Relaxed structures: R-3c PrAlO3(10-11) on P21/c La2Si2O7(001)

2 cells of PrAlO3(10-11) on 1 of La2Si2O7(001), with [1-210] along [100]; the film is strained by +1.7% and −4.6% in the plane and +0.7% along its normal. The learned potential PET-MAD placed the film on the substrate, for up to three pairs of terminations. DFT then relaxed up to 6 Å on each side of the interface, with the rest of the substrate held and the rest of the film rigid, and the same atoms of each slab alone.

The interface (18 Al, 12 La, 96 O, 18 Pr and 12 Si atoms), relaxed in r2SCAN+rVV10:
156
Lattice="5.4243 0 0 0 8.7458 0 0 0 53.76" pbc="T T F"
O 5.419 4.089 6.681
O 2.74 3.845 6.85
La 1.495 5.597 6.931
Si 4.106 4.247 7.579
O 3.914 5.895 7.816
O 4.29 3.49 9.013
O 1.218 6.728 8.978
La 4.183 7.782 9.214
O 0.071 1.001 9.267
O 3.008 1.152 9.601
Si 4.346 2.062 9.785
Si 1.401 6.577 10.584
O 1.389 5.036 11.057
O 2.753 7.328 11.075
O 0.139 7.409 11.22
La 1.412 0.993 11.328
O 4.686 2.287 11.361
O 1.965 2.873 12.499
Si 1.575 4.435 12.562
La 4.201 7.076 13.249
O 0.219 4.668 13.443
O 2.808 5.109 13.377
O 2.728 0.295 13.54
O 0.138 0.736 13.606
La 4.169 2.703 13.733
Si 1.371 0.062 14.42
O 0.981 7.246 14.484
O 3.78 6.428 15.548
La 1.494 5.317 15.604
O 2.77 3.097 15.739
O 1.542 0.685 15.913
O 0.181 3.019 15.995
Si 1.545 2.225 16.42
Si 4.066 6.52 17.131
O 0.006 5.727 17.555
O 4.07 8.061 17.637
O 2.841 5.648 17.811
La 4.117 3.428 17.947
O 1.832 2.318 18.003
O 4.63 1.5 19.067
Si 4.24 8.684 19.131
La 1.442 6.043 19.818
O 0.049 8.01 19.945
O 2.884 8.451 20.011
O 5.393 4.078 20.108
O 2.803 3.637 20.174
La 1.41 1.67 20.301
Si 4.042 4.297 20.998
O 3.646 5.854 21.074
O 5.384 1.239 22.128
O 1.039 6.804 22.169
La 4.091 7.831 22.172
O 4.26 3.656 22.484
O 2.863 1.391 22.774
Si 4.312 2.107 22.974
Si 1.178 6.933 23.755
O 2.543 7.707 24.221
O 5.391 7.864 24.305
O 4.799 2.022 24.529
O 1.18 5.45 24.45
O 3.862 5.409 24.835
La 1.637 1.056 24.877
Si 2.441 4.961 25.371
O 2.188 3.37 25.51
La 5.2 3.861 25.955
Pr 3.999 7.514 26.354
O 2.956 0.975 26.902
O 2.267 5.627 26.851
O 0.729 8.056 27.065
O 5.019 5.666 27.334
O 5.013 2.909 28.112
Al 1.086 6.413 28.082
Al 3.653 1.854 28.208
O 2.644 7.249 28.891
Pr 1.135 0.493 29.033
Pr 3.777 5.008 29.17
O 2.483 2.662 29.276
O 1.351 5.009 29.337
O 4.181 0.687 29.389
O 5.348 7.103 29.459
Al 1.194 3.525 30.318
Al 3.839 7.851 30.252
O 5.038 4.187 31.149
O 0.823 1.989 31.245
O 2.331 8.62 31.194
O 3.561 6.348 31.316
Pr 3.817 1.987 31.449
Pr 1.103 6.413 31.39
O 2.368 4.06 31.608
O 5.026 8.466 31.643
Al 1.071 0.559 32.443
Al 3.795 4.941 32.471
O 2.528 1.397 33.397
O 5.24 5.769 33.397
Pr 1.087 3.482 33.578
O 3.988 3.527 33.632
O 1.276 7.9 33.632
Pr 3.799 7.855 33.578
O 5.233 1.273 33.7
O 2.521 5.646 33.7
Al 3.806 2.015 34.671
Al 1.094 6.388 34.671
O 2.381 2.758 35.645
O 5.093 7.131 35.645
O 3.625 0.502 35.709
O 0.913 4.875 35.709
Pr 1.102 0.549 35.766
Pr 3.814 4.922 35.766
O 5.084 2.632 35.947
O 2.372 7.005 35.947
Al 1.094 3.461 36.862
Al 3.806 7.833 36.862
O 2.528 4.288 37.78
O 5.24 8.661 37.78
O 1.276 2.046 38.015
Pr 3.799 2 37.961
Pr 1.087 6.373 37.961
O 3.988 6.419 38.015
O 5.233 4.164 38.083
O 2.521 8.537 38.083
Al 1.094 0.533 39.054
Al 3.806 4.906 39.054
O 5.093 1.276 40.028
O 2.381 5.649 40.028
Pr 1.102 3.441 40.149
O 3.625 3.394 40.092
O 0.913 7.766 40.092
Pr 3.814 7.814 40.149
O 2.372 1.15 40.33
O 5.084 5.523 40.33
Al 3.813 1.981 41.273
Al 1.093 6.362 41.26
O 5.28 2.768 42.14
O 2.502 7.205 42.215
Pr 1.063 0.525 42.317
Pr 3.78 4.944 42.315
O 3.982 0.554 42.425
O 1.308 4.932 42.365
O 2.549 2.698 42.526
O 5.22 7.064 42.477
Al 1.076 3.474 43.423
Al 3.798 7.831 43.564
O 5.017 4.209 44.217
O 0.876 2.058 44.546
Pr 1.089 6.349 44.547
O 3.574 6.311 44.534
O 2.354 8.635 44.517
Pr 3.752 2.018 44.607
O 5.08 8.516 44.756
O 2.278 4.178 44.864
Al 1.028 0.562 45.474
Al 4.027 4.888 45.564
O 0.069 5.559 46.428
O 4.012 3.349 46.567
Pr 1.027 3.403 46.833
O 1.225 1.191 47.034

The strained slab of R-3c PrAlO3(10-11) alone (18 Al, 54 O and 18 Pr atoms), relaxed in r2SCAN+rVV10:
90
Lattice="5.4243 0 0 0 8.7458 0 0 0 33.6" pbc="T T F"
O 3.528 1.358 6.696
Pr 3.837 7.88 6.845
O 0.834 7.964 7.109
O 4.831 5.737 7.272
Al 0.85 6.43 8.123
Al 3.869 2.007 8.214
O 2.625 7.179 8.782
O 5.254 2.833 8.87
Pr 1.141 0.569 9.049
O 4.094 0.539 9.175
O 2.562 2.676 9.218
O 1.366 5.027 9.171
Pr 3.786 4.974 9.159
O 5.305 7.096 9.487
Al 1.08 3.49 10.116
Al 3.813 7.848 10.252
O 2.308 8.635 11.104
O 0.843 2.014 11.242
O 5.058 4.27 11.159
O 3.524 6.381 11.294
Pr 3.82 2.039 11.359
Pr 1.101 6.377 11.375
O 2.345 4.093 11.497
O 5 8.516 11.574
Al 1.06 0.589 12.396
Al 3.781 4.952 12.413
O 2.519 1.413 13.338
O 5.231 5.786 13.338
Pr 1.078 3.498 13.52
Pr 3.79 7.871 13.52
O 5.224 1.29 13.642
O 3.979 3.544 13.574
O 2.512 5.663 13.642
O 1.267 7.917 13.574
Al 3.797 2.032 14.612
Al 1.085 6.404 14.612
O 2.372 2.775 15.587
O 5.085 7.147 15.587
O 3.616 0.519 15.65
Pr 1.093 0.566 15.708
O 0.904 4.892 15.65
Pr 3.805 4.939 15.708
O 5.075 2.648 15.889
O 2.362 7.021 15.889
Al 1.085 3.477 16.804
Al 3.797 7.85 16.804
O 2.519 4.305 17.722
O 5.231 8.678 17.722
Pr 3.79 2.017 17.903
Pr 1.078 6.39 17.903
O 1.267 2.063 17.957
O 5.224 4.181 18.025
O 3.979 6.436 17.957
O 2.512 8.554 18.025
Al 1.085 0.55 18.996
Al 3.797 4.923 18.996
O 5.085 1.293 19.97
O 3.616 3.41 20.034
O 2.372 5.666 19.97
O 0.904 7.783 20.034
Pr 1.093 3.457 20.091
Pr 3.805 7.83 20.091
O 2.362 1.167 20.272
O 5.075 5.54 20.272
Al 3.804 1.998 21.215
Al 1.084 6.379 21.202
O 5.271 2.785 22.082
O 2.493 7.221 22.157
Pr 1.054 0.541 22.259
O 1.299 4.949 22.306
Pr 3.771 4.961 22.257
O 3.973 0.571 22.367
O 5.211 7.081 22.419
O 2.54 2.715 22.468
Al 1.067 3.491 23.365
Al 3.788 7.847 23.506
O 5.008 4.226 24.159
Pr 3.743 2.035 24.549
O 0.867 2.075 24.488
O 3.565 6.327 24.476
Pr 1.08 6.366 24.488
O 2.345 8.652 24.459
O 5.071 8.533 24.698
O 2.269 4.195 24.805
Al 1.019 0.579 25.416
Al 4.018 4.905 25.506
O 0.06 5.576 26.37
O 4.003 3.366 26.509
Pr 1.018 3.42 26.775
O 1.216 1.208 26.976

The interface (18 Al, 12 La, 96 O, 18 Pr and 12 Si atoms), relaxed in r2SCAN+rVV10:
156
Lattice="5.4243 0 0 0 8.7458 0 0 0 53.76" pbc="T T F"
O 3.498 3.251 6.674
La 1.684 2.153 7.211
O 0.544 3.92 7.297
Si 4.408 4.219 7.616
O 4.05 5.777 7.652
O 1.246 6.981 8.822
O 0.098 1.232 8.885
La 4.316 7.543 8.909
O 2.94 1.236 9.119
O 4.152 3.617 9.161
Si 4.285 2.062 9.586
Si 1.471 6.635 10.365
O 1.414 5.079 10.836
O 2.853 7.35 10.868
La 1.464 0.928 11.134
O 0.222 7.448 11.09
O 4.529 1.913 11.171
O 1.965 2.873 12.263
Si 1.575 4.435 12.327
La 4.201 7.076 13.014
O 2.808 5.109 13.141
O 0.219 4.668 13.207
O 2.728 0.295 13.304
O 0.138 0.736 13.37
La 4.169 2.703 13.497
Si 1.371 0.062 14.184
O 0.981 7.246 14.248
O 3.78 6.428 15.312
La 1.494 5.317 15.368
O 2.77 3.097 15.503
O 1.542 0.685 15.678
O 0.181 3.019 15.76
Si 1.545 2.225 16.184
Si 4.066 6.52 16.895
O 0.006 5.727 17.319
O 4.07 8.061 17.402
O 2.841 5.648 17.576
La 4.117 3.428 17.711
O 1.832 2.318 17.767
O 4.63 1.5 18.831
Si 4.24 8.684 18.895
La 1.442 6.043 19.582
O 0.049 8.01 19.709
O 2.884 8.451 19.775
O 2.803 3.637 19.938
O 5.393 4.078 19.872
La 1.41 1.67 20.066
Si 4.039 4.283 20.785
O 3.621 5.843 20.875
O 0.917 6.584 21.863
La 4.164 7.857 21.875
O 0.012 1.254 22.132
O 2.81 1.376 22.296
O 4.238 3.627 22.265
Si 4.176 2.099 22.829
Si 1.302 6.699 23.401
O 2.575 7.683 23.679
O 1.849 5.374 24.138
O 0.04 7.427 24.149
La 1.336 0.96 24.326
O 4.405 1.803 24.407
O 1.926 3.014 24.915
O 4.95 4.489 24.997
Si 1.097 4.364 25.225
La 3.752 6.483 25.617
O 1.713 4.958 26.642
O 3.059 8.624 26.597
Pr 3.613 2.959 26.701
O 0.413 2.649 27.21
O 4.457 5.145 27.419
Al 0.629 4.373 28.13
Al 3.38 8.663 28.291
O 3.597 1.497 28.977
O 2.174 3.561 28.97
O 4.79 7.903 28.993
Pr 0.657 1.467 29.202
O 0.942 5.725 29.33
Pr 3.339 5.713 29.351
O 2.103 8.089 29.36
O 4.882 3.661 29.497
Al 3.377 2.862 30.246
Al 0.647 7.242 30.229
O 1.936 2.033 31.201
O 4.64 6.435 31.277
Pr 0.681 4.327 31.413
O 3.133 4.295 31.403
O 0.419 8.666 31.378
O 4.613 2.148 31.547
Pr 3.393 8.652 31.468
O 1.946 6.603 31.597
Al 0.653 1.362 32.479
Al 3.367 5.737 32.516
O 2.102 0.54 33.42
O 4.814 4.913 33.42
Pr 3.373 2.828 33.601
Pr 0.661 7.2 33.601
O 4.807 0.663 33.724
O 0.851 2.782 33.655
O 2.095 5.036 33.724
O 3.563 7.155 33.655
Al 0.668 4.295 34.694
Al 3.38 8.667 34.694
O 3.2 1.434 35.732
O 4.668 3.552 35.668
O 0.488 5.807 35.732
O 1.956 7.925 35.668
Pr 0.676 1.387 35.789
Pr 3.389 5.76 35.789
O 1.946 3.678 35.97
O 4.658 8.05 35.97
Al 3.381 2.849 36.885
Al 0.668 7.222 36.885
O 4.814 2.021 37.803
O 2.102 6.394 37.803
Pr 0.661 4.309 37.984
O 3.563 4.263 38.038
O 0.851 8.636 38.038
Pr 3.373 8.682 37.984
O 2.095 2.145 38.107
O 4.807 6.518 38.107
Al 0.668 1.403 39.077
Al 3.38 5.776 39.077
O 4.668 0.66 40.051
O 0.488 2.916 40.115
O 1.956 5.033 40.051
O 3.2 7.289 40.115
Pr 3.389 2.869 40.173
Pr 0.676 7.242 40.173
O 1.946 0.786 40.353
O 4.658 5.159 40.353
Al 0.668 4.32 41.284
Al 3.388 8.701 41.296
O 2.077 3.478 42.238
O 4.855 7.914 42.163
Pr 0.638 1.412 42.34
Pr 3.355 5.738 42.339
O 3.556 1.382 42.448
O 0.883 5.75 42.388
O 4.795 3.618 42.501
O 2.124 7.984 42.55
Al 0.651 7.208 43.446
Al 3.372 2.852 43.587
O 4.592 6.473 44.241
O 1.929 2.047 44.541
Pr 0.664 4.333 44.57
O 3.148 4.372 44.557
O 0.451 8.624 44.57
Pr 3.327 8.664 44.63
O 4.655 2.166 44.779
O 1.853 6.504 44.887
Al 0.602 1.374 45.498
Al 3.601 5.794 45.587
O 5.067 5.123 46.452
O 3.586 7.333 46.59
Pr 0.601 7.279 46.856
O 0.8 0.745 47.058
